Relaxed structures from a DFT study of one Ar atom in amorphous SiO2 of low density

They can include metastable forms, forms that only their symmetry keeps from distorting, and reference structures, such as a clean host or a free molecule. Many lattices were held, and may come from another functional. Learned potentials proposed many of the starting structures, and made any amorphous part.

A cell of the film (72 O and 36 Si atoms), relaxed in r2SCAN+rVV10:
108
Lattice="12.6219 -0.3229 -0.1743 -0.3247 11.9577 0.0603 -0.176 0.0617 12.094" pbc="T T T"
O 9.451 7.752 -0.004
Si 10.418 6.434 0.163
O 2.933 3.042 0.407
O 9.651 5.135 0.749
Si 9.001 9.175 0.659
O 4.272 0.299 0.769
O 8.837 0.611 1.035
O 4.867 4.718 1.021
O 11.664 6.87 1.079
Si 8.232 4.513 1.153
O 0.012 10.106 1.234
Si 1.386 10.947 1.176
Si 5.989 9.131 1.338
O 7.597 9.031 1.458
Si 3.592 3.887 1.611
O 10.068 9.617 1.773
O 2.701 10.213 1.84
O 8.408 3.064 1.862
O 1.454 0.321 2.041
O 7.616 5.635 2.148
O 5.287 7.869 2.068
O 5.396 10.464 2.068
Si 3.971 11.229 2.106
O 2.523 4.936 2.172
Si 8.942 1.596 2.321
Si 11.561 9.724 2.302
Si 12.329 7.022 2.534
O 1.316 7.191 2.636
O 4.045 2.876 2.789
O 10.466 1.729 2.858
O 11.958 8.445 3.182
Si 2.264 6.054 3.297
O 11.71 11.009 3.257
O 4.071 -0.005 3.465
Si 0.765 0.253 3.518
O 11.692 5.936 3.524
O 8.106 0.974 3.567
O 6.14 4.133 3.586
Si 7.114 5.394 3.65
Si 5.034 7.52 3.638
O 3.664 6.678 3.804
O 0.297 1.697 4.014
Si 5.058 3.067 4.032
Si 11.455 1.998 4.11
O 6.299 6.67 4.2
O 11.747 3.554 4.298
O 5.779 1.683 4.409
O 1.416 5.36 4.503
O 4.975 8.874 4.494
O 8.394 4.998 4.556
O 1.45 11.52 4.641
Si -0.196 5.294 4.749
Si 7.042 0.739 4.757
O 6.271 11.147 4.929
Si 2.996 11.869 4.976
O 4.28 3.585 5.354
O 10.818 1.457 5.519
Si 5.233 10.06 5.548
O 3.288 1.253 5.813
O 3.788 10.749 5.832
Si 8.427 4.586 6.113
O 12.122 5.433 6.084
O 7.534 1.206 6.245
O 9.666 3.63 6.471
O 7.087 3.765 6.505
Si 3.92 2.546 6.551
Si 10.641 2.379 6.842
O 8.458 5.982 6.916
O 5.813 9.46 6.916
Si 6.865 2.33 7.236
O 12.066 3.046 7.254
O 5.263 2.129 7.384
O 2.863 3.259 7.526
Si 12.289 4.645 7.482
O 10.052 1.596 8.131
O 1.162 5.206 8.19
Si 7.779 6.438 8.303
O 7.512 8.036 8.339
Si 6.117 8.873 8.375
O 11.165 5.196 8.48
O 6.346 5.698 8.487
Si 2.533 4.461 8.557
O 3.724 5.547 8.588
O 7.602 2.297 8.681
O 4.942 7.864 8.884
Si 5.01 6.275 9.207
Si 9.085 2.112 9.344
O 6.228 10.095 9.421
O 8.771 5.961 9.469
Si 10.118 5.095 9.692
O 9.67 3.532 9.915
O 2.351 3.83 10.029
O 9.024 1.009 10.53
O 3.212 1.404 10.539
O 4.066 11.066 10.597
O 5.18 6.02 10.807
Si 5.581 10.55 10.824
O 4.841 3.43 10.888
O 10.853 5.887 10.893
Si 3.287 2.941 10.981
Si 3.418 0.065 11.394
O 6.497 11.746 11.445
Si 8.411 0.018 11.663
Si 5.478 4.695 11.696
O 8.738 10.471 11.683
O 1.626 11.374 11.749
O 5.491 9.284 11.846
O 7.055 4.458 11.968

A cell of the film with one added Ar (1 Ar, 72 O and 36 Si atoms), relaxed in r2SCAN+rVV10:
109
Lattice="12.6219 -0.3229 -0.1743 -0.3247 11.9577 0.0603 -0.176 0.0617 12.094" pbc="T T T"
O 9.454 7.763 -0.003
Si 10.419 6.446 0.17
O 2.93 3.058 0.419
Si 9.009 9.189 0.659
O 4.276 0.311 0.787
O 9.65 5.147 0.755
O 8.852 0.622 1.041
O 4.865 4.733 1.035
O 11.66 6.884 1.091
Si 8.235 4.523 1.166
Si 1.397 10.95 1.192
Si 6.002 9.147 1.35
O 0.026 10.106 1.251
O 7.609 9.049 1.465
Si 3.59 3.902 1.622
O 10.081 9.635 1.766
O 8.416 3.073 1.873
O 2.714 10.217 1.853
O 1.463 0.322 2.06
O 5.303 7.882 2.078
O 5.408 10.478 2.082
Si 3.98 11.238 2.121
O 2.519 4.951 2.18
O 7.622 5.644 2.162
Si 8.952 1.604 2.329
Si 11.567 9.732 2.313
Si 12.324 7.033 2.546
O 1.312 7.206 2.643
O 4.043 2.891 2.801
O 10.476 1.739 2.869
O 11.952 8.453 3.197
Si 2.263 6.071 3.303
O 11.714 11.015 3.271
O 4.073 -0.002 3.482
Si 0.771 0.255 3.536
O 11.69 5.944 3.534
O 8.115 0.975 3.57
O 6.149 4.134 3.593
Si 5.039 7.531 3.645
Si 7.117 5.4 3.663
O 3.663 6.698 3.803
O 0.305 1.701 4.029
Si 5.062 3.073 4.039
Si 11.465 2.007 4.12
O 6.29 6.667 4.214
O 11.761 3.563 4.308
O 5.786 1.688 4.409
O 1.42 5.379 4.513
O 4.986 8.884 4.502
O 8.397 5.008 4.569
O 1.453 11.521 4.661
Si 7.049 0.747 4.761
Si -0.192 5.306 4.759
Ar 8.848 8.726 4.801
O 6.274 11.158 4.941
Si 3 11.87 4.994
O 4.288 3.586 5.364
O 10.824 1.47 5.529
Si 5.24 10.067 5.559
O 3.295 1.254 5.831
O 3.793 10.75 5.847
Si 8.434 4.599 6.126
O 12.127 5.447 6.093
O 7.545 1.219 6.246
O 9.675 3.646 6.485
O 7.095 3.776 6.521
Si 3.931 2.548 6.563
Si 10.651 2.393 6.852
O 8.465 5.995 6.927
O 5.822 9.467 6.926
Si 6.877 2.337 7.243
O 12.076 3.06 7.262
O 5.275 2.13 7.392
O 2.878 3.263 7.541
Si 12.303 4.658 7.489
O 10.065 1.607 8.14
O 1.179 5.218 8.188
Si 7.791 6.454 8.316
O 7.522 8.051 8.352
Si 6.125 8.885 8.387
O 11.184 5.211 8.494
O 6.36 5.711 8.506
Si 2.546 4.471 8.565
O 3.739 5.554 8.597
O 7.613 2.3 8.688
O 4.951 7.874 8.896
Si 5.021 6.286 9.22
Si 9.097 2.123 9.35
O 6.231 10.109 9.43
O 8.789 5.981 9.477
Si 10.132 5.108 9.7
O 9.678 3.547 9.917
O 2.355 3.843 10.038
O 9.039 1.023 10.538
O 3.211 1.417 10.556
O 4.074 11.084 10.611
O 5.184 6.032 10.821
Si 5.589 10.567 10.834
O 4.842 3.442 10.904
O 10.864 5.895 10.906
Si 3.287 2.954 10.994
Si 3.424 0.078 11.411
O 6.508 11.764 11.451
Si 8.422 0.032 11.668
Si 5.478 4.707 11.712
O 8.745 10.483 11.681
O 1.634 11.381 11.766
O 5.501 9.303 11.858
O 7.055 4.466 11.985

A cell of the film with one added Ar (1 Ar, 72 O and 36 Si atoms), relaxed in r2SCAN+rVV10:
109
Lattice="12.6219 -0.3229 -0.1743 -0.3247 11.9577 0.0603 -0.176 0.0617 12.094" pbc="T T T"
O 9.45 7.757 -0.015
Si 10.414 6.438 0.153
O 2.92 3.053 0.404
Si 8.996 9.18 0.646
O 9.643 5.14 0.736
O 4.257 0.299 0.769
O 8.838 0.614 1.026
O 4.86 4.724 1.018
Si 8.227 4.514 1.147
O 11.66 6.869 1.071
O 0.009 10.092 1.236
Si 1.381 10.935 1.175
Si 5.984 9.135 1.327
O 7.592 9.036 1.444
Si 3.581 3.898 1.605
O 10.061 9.627 1.76
O 2.699 10.204 1.837
O 8.409 3.066 1.856
O 1.448 0.308 2.041
O 7.612 5.635 2.143
O 5.283 7.873 2.058
O 5.393 10.468 2.06
Si 3.964 11.226 2.103
O 2.513 4.951 2.161
Si 8.941 1.597 2.313
Si 11.551 9.719 2.3
Si 12.317 7.021 2.529
O 1.307 7.204 2.637
O 4.031 2.888 2.786
O 10.465 1.728 2.854
O 11.931 8.437 3.181
Si 2.258 6.065 3.291
O 11.705 11.001 3.258
O 4.063 -0.011 3.464
Si 0.76 0.242 3.519
O 11.686 5.925 3.512
O 8.102 0.974 3.557
O 6.135 4.134 3.581
Si 7.109 5.395 3.644
Si 5.031 7.525 3.628
O 3.659 6.688 3.795
O 0.294 1.687 4.013
Si 5.05 3.07 4.025
Si 11.454 1.996 4.106
O 6.293 6.672 4.191
O 11.754 3.55 4.293
O 5.773 1.683 4.394
O 1.415 5.365 4.498
O 4.975 8.88 4.483
O 8.387 5.001 4.552
O 1.445 11.512 4.645
Si 7.036 0.743 4.747
Si -0.197 5.293 4.742
O 6.267 11.151 4.925
Si 2.991 11.865 4.977
O 4.276 3.583 5.35
O 10.812 1.462 5.515
Si 5.231 10.061 5.543
O 3.284 1.25 5.812
O 3.786 10.747 5.832
Si 8.423 4.593 6.109
O 12.121 5.436 6.075
O 7.53 1.215 6.232
Si 3.917 2.545 6.547
O 9.664 3.639 6.468
O 7.083 3.772 6.504
Si 10.638 2.386 6.837
O 8.453 5.991 6.91
O 5.811 9.457 6.908
Si 6.863 2.334 7.229
O 12.063 3.053 7.249
O 5.262 2.128 7.378
O 2.862 3.258 7.524
Si 12.29 4.652 7.474
O 10.05 1.6 8.124
O 1.165 5.212 8.18
Si 7.778 6.446 8.299
O 7.509 8.043 8.341
Si 6.111 8.878 8.371
O 11.169 5.208 8.473
O 6.346 5.705 8.485
Si 2.532 4.464 8.552
O 3.725 5.547 8.583
O 7.601 2.299 8.673
O 4.937 7.868 8.881
Si 5.008 6.279 9.204
Si 9.084 2.117 9.336
O 6.217 10.104 9.411
O 8.775 5.97 9.461
Si 10.121 5.102 9.682
O 9.67 3.54 9.902
O 2.343 3.835 10.025
O 9.023 1.017 10.523
O 3.193 1.407 10.543
O 4.058 11.074 10.593
O 5.18 6.021 10.803
Si 5.573 10.559 10.816
O 4.831 3.431 10.888
O 10.855 5.891 10.886
Si 3.275 2.945 10.98
Si 3.406 0.066 11.393
Ar 2.124 7.535 11.43
O 6.493 11.753 11.436
Si 8.408 0.023 11.653
Si 5.47 4.696 11.694
O 8.734 10.476 11.669
O 1.618 11.364 11.748
O 5.485 9.291 11.835
O 7.047 4.454 11.965

A cell of the film with one added Ar (1 Ar, 72 O and 36 Si atoms), relaxed in r2SCAN+rVV10:
109
Lattice="12.6219 -0.3229 -0.1743 -0.3247 11.9577 0.0603 -0.176 0.0617 12.094" pbc="T T T"
O 9.449 7.752 -0.007
Si 10.415 6.435 0.165
O 2.927 3.05 0.41
Si 9.004 9.178 0.655
O 4.269 0.303 0.778
O 9.648 5.136 0.751
O 8.849 0.613 1.033
O 4.86 4.727 1.025
O 11.657 6.874 1.084
Si 8.23 4.514 1.159
O 0.016 10.103 1.24
Si 1.388 10.945 1.182
Si 5.994 9.137 1.341
O 7.601 9.041 1.458
Si 3.587 3.893 1.614
O 10.073 9.622 1.766
O 2.704 10.211 1.842
O 8.409 3.063 1.865
O 1.455 0.316 2.05
O 5.297 7.872 2.071
O 5.398 10.468 2.072
Si 3.972 11.229 2.112
O 2.516 4.939 2.177
O 7.617 5.635 2.155
Si 8.947 1.595 2.321
Si 11.561 9.724 2.305
Si 12.323 7.024 2.537
O 1.31 7.195 2.635
O 4.043 2.879 2.789
O 10.471 1.733 2.861
O 11.952 8.445 3.188
Si 2.26 6.061 3.298
O 11.709 11.007 3.262
O 4.067 -0.011 3.473
Si 0.765 0.248 3.527
O 11.688 5.936 3.527
O 8.112 0.966 3.563
O 6.143 4.127 3.587
Si 5.036 7.521 3.639
Si 7.113 5.391 3.655
O 3.66 6.688 3.798
O 0.299 1.693 4.022
Si 5.058 3.063 4.03
Si 11.459 2 4.113
O 6.29 6.661 4.207
O 11.757 3.555 4.301
O 5.782 1.679 4.4
O 1.417 5.371 4.509
O 4.983 8.874 4.495
O 8.394 5 4.562
O 1.447 11.512 4.652
Si 7.045 0.739 4.753
Si -0.196 5.298 4.753
Ar 8.836 8.805 4.878
O 6.269 11.15 4.933
Si 2.994 11.86 4.985
O 4.281 3.576 5.354
O 10.817 1.463 5.52
Si 5.236 10.059 5.551
O 3.289 1.244 5.822
O 3.788 10.74 5.838
Si 8.43 4.591 6.119
O 12.121 5.438 6.087
O 7.541 1.212 6.238
O 9.671 3.638 6.478
O 7.091 3.769 6.514
Si 3.925 2.538 6.553
Si 10.646 2.384 6.844
O 8.461 5.989 6.918
O 5.82 9.461 6.918
Si 6.872 2.328 7.235
O 12.072 3.05 7.254
O 5.271 2.121 7.382
O 2.873 3.254 7.531
Si 12.298 4.648 7.482
O 10.059 1.598 8.132
O 1.175 5.208 8.18
Si 7.787 6.446 8.307
O 7.518 8.043 8.345
Si 6.12 8.877 8.379
O 11.18 5.2 8.488
O 6.356 5.703 8.496
Si 2.541 4.461 8.556
O 3.734 5.544 8.588
O 7.607 2.291 8.68
O 4.946 7.865 8.885
Si 5.017 6.277 9.211
Si 9.091 2.113 9.343
O 6.226 10.099 9.423
O 8.785 5.97 9.468
Si 10.127 5.098 9.693
O 9.672 3.536 9.911
O 2.351 3.834 10.03
O 9.033 1.012 10.53
O 3.209 1.409 10.547
O 4.069 11.074 10.604
O 5.181 6.024 10.811
Si 5.583 10.556 10.827
O 4.838 3.434 10.896
O 10.857 5.885 10.899
Si 3.284 2.946 10.986
Si 3.418 0.069 11.402
O 6.503 11.751 11.447
Si 8.418 0.021 11.662
Si 5.474 4.7 11.703
O 8.743 10.473 11.678
O 5.494 9.29 11.849
O 1.626 11.377 11.755
O 7.051 4.459 11.977

A cell of the film with one added Ar (1 Ar, 72 O and 36 Si atoms), relaxed in r2SCAN+rVV10:
109
Lattice="12.6219 -0.3229 -0.1743 -0.3247 11.9577 0.0603 -0.176 0.0617 12.094" pbc="T T T"
O 9.447 7.747 -0.006
Si 10.413 6.43 0.163
O 2.929 3.038 0.407
O 9.646 5.131 0.749
Si 9 9.171 0.658
O 4.265 0.294 0.771
O 8.841 0.608 1.034
O 4.861 4.715 1.022
O 11.657 6.868 1.082
Si 8.228 4.508 1.155
O 0.006 10.105 1.232
Si 1.38 10.945 1.174
Si 5.987 9.128 1.338
O 7.595 9.032 1.456
Si 3.588 3.881 1.612
O 10.066 9.608 1.776
O 2.694 10.208 1.838
O 8.405 3.059 1.863
O 1.451 0.317 2.042
O 5.29 7.864 2.068
O 5.391 10.458 2.069
Si 3.965 11.222 2.106
O 2.518 4.927 2.175
O 7.614 5.63 2.151
Si 8.941 1.591 2.321
Si 11.559 9.72 2.303
Si 12.326 7.019 2.534
O 1.313 7.184 2.631
O 4.043 2.87 2.789
O 10.465 1.727 2.86
O 11.965 8.444 3.182
Si 2.261 6.049 3.296
O 11.705 11.006 3.257
O 4.066 -0.013 3.465
Si 0.761 0.248 3.519
O 11.689 5.936 3.527
O 8.105 0.965 3.564
O 6.138 4.125 3.585
Si 5.033 7.515 3.638
Si 7.111 5.387 3.652
O 3.661 6.675 3.799
O 0.297 1.694 4.014
Si 5.056 3.06 4.031
Si 11.456 1.997 4.11
O 6.295 6.662 4.202
O 11.748 3.553 4.298
O 5.778 1.675 4.406
O 1.414 5.36 4.505
O 4.974 8.868 4.494
O 8.391 4.991 4.559
O 1.445 11.513 4.643
Si 7.04 0.732 4.754
Si -0.198 5.293 4.751
O 6.268 11.141 4.929
Si 2.992 11.861 4.978
O 4.279 3.578 5.354
O 10.819 1.455 5.519
Si 5.23 10.054 5.548
O 3.287 1.246 5.812
O 3.784 10.741 5.832
Si 8.427 4.581 6.116
O 12.121 5.432 6.086
O 7.535 1.201 6.241
O 9.668 3.628 6.474
O 7.088 3.759 6.509
Si 3.92 2.539 6.551
Si 10.644 2.376 6.844
O 8.456 5.978 6.916
O 5.809 9.456 6.917
Si 6.866 2.322 7.234
O 12.069 3.045 7.253
O 5.264 2.119 7.382
O 2.865 3.252 7.528
Si 12.291 4.644 7.483
Ar 0.892 0.197 8.149
O 10.056 1.591 8.132
O 1.166 5.205 8.186
Si 7.779 6.436 8.303
O 7.51 8.033 8.339
Si 6.114 8.87 8.376
O 11.169 5.195 8.484
O 6.347 5.695 8.492
Si 2.534 4.456 8.556
O 3.725 5.541 8.591
O 7.603 2.286 8.68
O 4.94 7.86 8.885
Si 5.01 6.271 9.21
Si 9.086 2.106 9.342
O 6.226 10.091 9.422
O 8.774 5.961 9.468
Si 10.119 5.092 9.691
O 9.667 3.53 9.912
O 2.346 3.825 10.029
O 9.027 1.005 10.529
O 3.21 1.402 10.54
O 4.066 11.065 10.596
O 5.179 6.019 10.81
Si 5.58 10.548 10.824
O 4.836 3.43 10.889
O 10.851 5.882 10.896
Si 3.283 2.938 10.981
Si 3.416 0.061 11.393
O 6.499 11.741 11.446
Si 8.413 0.014 11.662
Si 5.473 4.693 11.699
O 8.742 10.467 11.683
O 1.623 11.37 11.748
O 5.487 9.282 11.846
O 7.05 4.454 11.972

A cell of the film with one added Ar (1 Ar, 72 O and 36 Si atoms), relaxed in r2SCAN+rVV10:
109
Lattice="12.6219 -0.3229 -0.1743 -0.3247 11.9577 0.0603 -0.176 0.0617 12.094" pbc="T T T"
Ar 12.225 2.403 0.002
O 9.463 7.772 -0.011
Si 10.429 6.454 0.159
O 2.944 3.062 0.408
Si 9.014 9.197 0.648
O 9.66 5.155 0.743
O 4.277 0.324 0.769
O 8.861 0.629 1.028
O 4.873 4.741 1.024
O 11.672 6.893 1.078
Si 8.242 4.532 1.151
O 0.019 10.13 1.226
Si 1.394 10.97 1.169
Si 6.001 9.157 1.329
O 7.609 9.06 1.447
Si 3.596 3.912 1.611
O 10.077 9.641 1.766
O 2.708 10.233 1.832
O 8.419 3.08 1.855
O 1.466 0.342 2.038
O 7.63 5.65 2.15
O 5.304 7.892 2.058
O 5.404 10.487 2.061
Si 3.977 11.249 2.102
O 2.52 4.962 2.158
Si 8.953 1.612 2.315
Si 11.569 9.75 2.295
Si 12.338 7.049 2.531
O 1.325 7.221 2.631
O 4.043 2.907 2.796
O 10.472 1.75 2.866
O 11.968 8.473 3.177
O 11.717 11.035 3.249
Si 2.272 6.079 3.286
O 4.075 0.011 3.463
Si 0.773 0.275 3.513
O 11.703 5.963 3.523
O 8.109 0.985 3.553
O 6.147 4.153 3.588
Si 5.047 7.54 3.627
Si 7.124 5.412 3.651
O 3.677 6.696 3.785
O 0.309 1.723 4.004
Si 5.064 3.089 4.034
Si 11.468 2.023 4.108
O 6.31 6.692 4.194
O 11.761 3.58 4.29
O 5.785 1.701 4.399
O 1.429 5.386 4.495
O 4.981 8.893 4.483
O 8.401 5.015 4.559
O 1.453 11.541 4.64
Si 7.047 0.756 4.746
Si -0.183 5.319 4.744
O 6.273 11.166 4.924
Si 3.001 11.885 4.975
O 4.292 3.601 5.361
O 10.838 1.484 5.52
Si 5.236 10.076 5.541
O 3.297 1.267 5.814
O 3.79 10.762 5.827
Si 8.438 4.606 6.117
O 12.139 5.458 6.08
O 7.547 1.226 6.23
O 9.681 3.655 6.476
O 7.1 3.783 6.511
Si 3.934 2.557 6.554
Si 10.661 2.405 6.843
O 8.466 6.004 6.915
O 5.817 9.474 6.907
Si 6.88 2.341 7.231
O 12.085 3.074 7.253
O 5.279 2.135 7.381
O 2.882 3.269 7.536
Si 12.311 4.672 7.478
O 10.076 1.618 8.132
O 1.188 5.232 8.177
Si 7.796 6.467 8.304
O 7.522 8.063 8.334
Si 6.123 8.896 8.369
O 11.192 5.227 8.48
O 6.368 5.721 8.502
Si 2.551 4.48 8.556
O 3.747 5.56 8.588
O 7.619 2.3 8.674
O 4.953 7.883 8.882
Si 5.027 6.296 9.212
Si 9.102 2.134 9.338
O 6.231 10.122 9.41
O 8.801 6.005 9.464
Si 10.138 5.124 9.685
O 9.674 3.565 9.896
O 2.356 3.857 10.032
O 9.048 1.036 10.528
O 3.218 1.431 10.538
O 4.08 11.097 10.595
O 5.187 6.048 10.813
Si 5.594 10.579 10.816
O 4.847 3.458 10.888
O 10.873 5.903 10.895
Si 3.294 2.966 10.981
Si 3.427 0.091 11.392
O 6.517 11.771 11.435
Si 8.432 0.04 11.655
Si 5.484 4.72 11.7
O 8.756 10.492 11.671
O 1.635 11.399 11.743
O 5.504 9.312 11.836
O 7.062 4.48 11.969

A cell of the film with one added Ar (1 Ar, 72 O and 36 Si atoms), relaxed in r2SCAN+rVV10:
109
Lattice="12.6219 -0.3229 -0.1743 -0.3247 11.9577 0.0603 -0.176 0.0617 12.094" pbc="T T T"
O 9.444 7.735 -0.003
Si 10.408 6.415 0.164
O 2.907 3.036 0.414
O 9.635 5.117 0.745
Si 8.989 9.158 0.656
O 4.249 0.28 0.779
O 8.833 0.592 1.036
O 4.845 4.711 1.024
O 11.655 6.846 1.082
Si 8.22 4.49 1.158
O -0.006 10.081 1.241
Si 1.369 10.921 1.183
Si 5.973 9.115 1.336
O 7.581 9.017 1.447
Si 3.571 3.879 1.615
O 10.049 9.604 1.776
O 2.686 10.187 1.845
O 8.404 3.043 1.869
O 1.439 0.292 2.051
O 5.276 7.851 2.069
O 5.381 10.446 2.07
Si 3.953 11.206 2.112
O 2.501 4.926 2.179
O 7.606 5.612 2.152
Si 8.936 1.573 2.324
Si 11.541 9.703 2.308
Si 12.312 7.003 2.539
O 1.302 7.184 2.65
O 4.028 2.866 2.791
O 10.46 1.706 2.863
O 11.93 8.422 3.188
Si 2.25 6.044 3.305
O 11.694 10.985 3.266
O 4.053 -0.032 3.473
Si 0.751 0.224 3.529
O 11.678 5.912 3.526
O 8.097 0.948 3.566
O 6.126 4.115 3.591
Si 5.025 7.503 3.639
Si 7.102 5.375 3.654
O 3.654 6.663 3.806
O 0.288 1.67 4.025
Si 5.043 3.048 4.032
Si 11.448 1.978 4.115
O 6.289 6.653 4.201
O 11.745 3.533 4.3
O 5.767 1.662 4.4
O 1.406 5.349 4.513
O 4.965 8.858 4.494
O 8.381 4.98 4.562
O 1.435 11.489 4.652
Si 7.029 0.72 4.755
Si -0.207 5.276 4.753
O 6.258 11.129 4.935
Si 2.981 11.842 4.986
O 4.266 3.559 5.357
O 10.806 1.443 5.524
Si 5.222 10.04 5.553
O 3.273 1.228 5.821
O 3.776 10.725 5.841
Si 8.417 4.573 6.12
O 12.107 5.417 6.087
O 7.524 1.193 6.24
O 9.656 3.618 6.479
O 7.077 3.751 6.514
Si 3.908 2.522 6.556
Si 10.632 2.365 6.847
O 8.448 5.971 6.919
O 5.803 9.437 6.919
Si 6.855 2.312 7.236
O 12.057 3.031 7.258
O 5.254 2.105 7.384
O 2.856 3.237 7.535
Si 12.282 4.63 7.484
O 10.043 1.579 8.134
O 1.159 5.194 8.183
Si 7.771 6.426 8.307
O 7.501 8.023 8.351
Si 6.103 8.856 8.381
O 11.162 5.182 8.486
O 6.338 5.684 8.489
Si 2.523 4.444 8.561
O 3.719 5.523 8.598
O 7.592 2.274 8.681
O 4.928 7.846 8.89
Si 5.004 6.257 9.214
Si 9.075 2.094 9.345
O 6.207 10.081 9.423
O 8.766 5.948 9.47
Si 10.111 5.079 9.693
O 9.658 3.517 9.913
O 2.327 3.814 10.033
O 9.014 0.994 10.532
O 3.184 1.39 10.553
O 4.051 11.06 10.601
O 5.186 6.003 10.812
Si 5.563 10.537 10.826
O 4.816 3.417 10.897
O 10.846 5.868 10.896
Si 3.261 2.929 10.989
Si 3.397 0.049 11.403
Ar 2.03 7.153 11.423
O 6.488 11.726 11.45
Si 8.403 0 11.663
Si 5.462 4.677 11.704
O 8.733 10.454 11.679
O 5.465 9.269 11.846
O 1.608 11.349 11.756
O 7.037 4.424 11.98

A cell of the film (72 O and 36 Si atoms), relaxed in r2SCAN+rVV10:
108
Lattice="12.0063 -0.0987 -0.417 -0.0958 12.1549 0.129 -0.4126 0.1279 12.502" pbc="T T T"
O 10.191 1.206 -0.213
O 7.91 2.517 -0.082
Si 7.575 4.076 -0.041
O 1.877 4.345 0.012
Si 10.812 10.119 0.102
O 11.819 11.396 0.122
O 8.91 4.936 0.348
O 1.626 7.007 0.29
O 11.699 8.78 0.277
O 7.888 12.047 0.281
O 0.763 1.864 0.494
Si 0.589 3.475 0.499
Si 1.28 8.53 0.71
O 7.234 9.529 0.698
Si 7.124 7.919 0.772
O 6.456 4.314 1.108
O 9.688 10.313 1.251
Si 8.119 10.766 1.258
O 8.511 7.336 1.399
Si 9.114 5.858 1.678
O 5.867 7.528 1.72
O 0.202 3.99 1.963
O 10.665 5.97 2.082
O 1.81 8.688 2.228
Si 6.731 4.467 2.694
O 8.223 5.139 2.846
O 7.694 11.126 2.789
Si -0.021 5.232 2.955
O 1.247 6.227 3.03
Si 5.297 7.027 3.157
O 3.713 7.22 3.248
O 5.599 5.436 3.304
Si 2.145 7.547 3.335
O 6.729 2.999 3.363
O 8.558 1.089 4.011
O 11.744 4.452 3.973
Si 8.333 11.612 4.206
O 6.033 7.862 4.354
O 9.695 10.738 4.398
Si 7.526 2.244 4.547
O 8.658 8.253 4.492
O 11.305 8.589 4.68
O 1.802 8.084 4.821
Si 9.864 9.239 5.008
Si 7.357 7.583 5.239
O 8.318 3.38 5.356
Si 11.403 5.008 5.44
O 7.396 5.967 5.387
O 6.448 1.528 5.52
O 9.87 5.46 5.522
O 7.446 11.329 5.559
Si 0.551 7.968 5.842
Si 8.437 4.867 5.941
O 0.291 6.406 6.163
Si 6.513 0.108 6.294
O 4.988 11.515 6.303
O 11.626 3.808 6.47
O 9.77 9.328 6.626
O 7.399 8.204 6.756
O 3.269 9.579 7.113
O 2.558 12.132 7.196
O 0.882 8.647 7.276
Si 3.803 11.086 7.292
O 8.221 4.743 7.545
Si 8.817 8.423 7.558
O 6.924 0.433 7.846
O 1.359 2.208 7.831
O 9.515 6.983 7.838
O 10.799 1.675 7.883
Si -0.069 2.931 8.102
Si 2.228 8.851 8.137
Si 1.855 0.732 8.259
Si 8.759 5.795 8.646
O 2.857 7.447 8.659
Si 11.127 0.372 8.811
O 4.415 11.125 8.789
O 0.429 12.029 8.784
O 9.811 11.479 8.914
O 8.672 9.099 8.989
Si 6.958 0.342 9.476
O 2.906 0.894 9.498
O -0.002 3.78 9.466
O 7.616 6.516 9.509
O 1.969 9.744 9.491
O 9.745 5 9.613
O 5.062 6.543 9.787
Si 8.888 10.459 9.786
O 7.38 11.011 9.983
Si 4.039 12.078 10.045
Si 11.2 4.592 10.102
Si 3.598 7.114 10.066
O 5.527 0.695 10.187
O 11.436 0.858 10.319
O 8.025 1.29 10.272
Si 6.44 6.323 10.584
O 0.124 5.99 10.781
O 2.774 6.02 10.912
O 3.676 8.467 10.97
Si 2.682 9.749 10.976
O 6.545 4.784 11.092
O 9.611 10.183 11.191
O 3.529 11.108 11.232
O 11.004 3.815 11.507
Si 1.42 5.916 11.76
O 6.529 7.385 11.805
Si 11.283 0.866 11.921
Si 8.215 1.312 11.903
O 1.599 9.643 12.159
